Orthorhombic FrCs3Pt2H4 from first principles

This crystal was derived from Fr2PtH2 (I4/mmm; itself a constructed crystal) by replacing 75% of the Fr by Cs in an ordered pattern.

r2SCAN: meta-GGA DFT (our DFT code), gave the structure
HSE06: hybrid DFT (our DFT code), at the r2SCAN geometry
PBEsol: plane-wave DFT (our DFT code), relaxed for itself

Computing times, on virtual CPUs of a shared AMD EPYC server
Method | k-points | One run
r2SCAN (our DFT code) | 4×4×4 | 66 s on 1 CPU
PBEsol (our DFT code) | 4×4×4 | 36 s on 1 CPU
MS2 (VASP) | 4×4×4 | not given
HSE06 (our DFT code) | 2×2×2 | 55 s on 1 CPU
One run is the wall time to compute the 10-atom cell from scratch, at fixed geometry with those k-points, plus any analysis of its bands, orbitals and charges, which differs between methods.

Spin-orbit coupling is left out of the properties listed below, though the crystal holds Pt.

{"space_group": "Amm2 (No. 38)", "abc_angstrom": [6.328, 6.331, 13.354], "angles": [90, 90, 90], "sites": [["H", "2b", 0.5, 0, 0.6274], ["H", "2a", 0, 0, 0.1216], ["H", "2a", 0, 0, 0.8723], ["H", "2b", 0.5, 0, 0.3784], ["Pt", "2a", 0, 0, 0.997], ["Pt", "2b", 0.5, 0, 0.5027], ["Cs", "2b", 0.5, 0, 0.8635], ["Cs", "2a", 0, 0, 0.3645], ["Cs", "2a", 0, 0, 0.6344], ["Fr", "2b", 0.5, 0, 0.1381]]}

Property | Method and value
Band gap (eV) | r2SCAN gives 1.73, HSE06 gives 2.21, PBEsol gives 1.40
Formation energy (eV/atom) | r2SCAN gives −0.380, PBEsol gives −0.287
Volume per atom (Å³) | r2SCAN gives 26.75, PBEsol gives 25.17
Harmonic-mean electron mass (m_e) | r2SCAN gives 0.647, PBEsol gives 0.577
Long-wavelength refractive index | r2SCAN gives 2.12, PBEsol gives 2.30

In r2SCAN the gap is nearly direct in this ordered cell; the valence edge is mainly Pt d; the conduction edge is mainly Fr s and Cs s.

At 0 K, r2SCAN finds a vibration that is very soft or unstable.